Relaxed point defects in Cu2C3S3 (P-1)

Each is one defect in a periodic cell, named by the atoms that it adds and removes. Nearby atoms may have rearranged, and its site needn't be the most stable one. Unless it was free, the lattice is the bulk crystal's, which may come from another functional.

One Cu vacancy (C24Cu15S24), relaxed in r2SCAN:
63
Lattice="3.8097 4.6072 -7.4338 -4.7983 -3.667 -7.4015 -6.9032 8.1175 0.0733" pbc="T T T"
Cu -1.007 0.926 -14.794
S -7.764 7.354 -13.264
S -1.673 2.445 -13.196
S -6.739 4.785 -11.671
S -2.833 4.962 -11.685
Cu -6.993 7.725 -11.184
Cu -3.172 7.655 -11.244
Cu -2.456 2.815 -11.081
Cu -4.876 5.721 -10.899
Cu -8.718 5.816 -10.934
S -2.068 0.642 -10.522
S -5.123 8.715 -10.485
S -7.134 2.983 -8.998
S -3.277 3.067 -8.955
S 0.62 3.079 -9.024
S -7.944 6.192 -8.856
S -0.329 6.202 -8.938
C -6.118 0.451 -8.768
C -2.236 0.543 -8.776
S -4.091 6.192 -8.846
C -1.448 8.687 -8.767
C -5.278 8.662 -8.735
C -1.839 -0.613 -8.095
C -6.683 1.55 -8.107
C -2.802 1.626 -8.098
C -1.031 7.541 -8.083
C -5.833 9.761 -8.069
C -1.992 9.782 -8.085
C -5.733 -0.683 -8.036
C -4.888 7.515 -8.036
Cu -7.799 4.502 -7.399
Cu -3.944 4.533 -7.351
Cu -0.065 4.562 -7.441
C -5.932 -0.729 -6.652
C -2.017 -0.687 -6.707
C -6.882 1.504 -6.724
C -2.978 1.553 -6.709
C -1.207 7.468 -6.694
C -6.023 9.697 -6.683
C -2.17 9.707 -6.697
C -5.077 7.452 -6.649
C -6.497 0.37 -5.992
C -2.562 0.407 -6.026
C -5.633 8.55 -5.983
C -1.773 8.551 -6.016
S -7.679 2.836 -5.937
S -3.68 2.892 -5.854
S 0.082 2.902 -5.946
S -8.459 5.989 -5.766
S -4.627 6.016 -5.767
S -0.731 6.028 -5.837
S -2.694 0.36 -4.274
S -5.79 8.496 -4.234
Cu 0.867 3.372 -3.893
Cu -3.908 2.244 -3.679
Cu -1.552 6.279 -3.711
Cu -9.262 6.288 -3.637
Cu -5.459 6.316 -3.648
Cu -0.838 1.436 -3.548
S -5.126 4.127 -3.084
S -1.175 4.133 -3.107
S -6.263 6.616 -1.519
S -0.138 1.651 -1.422
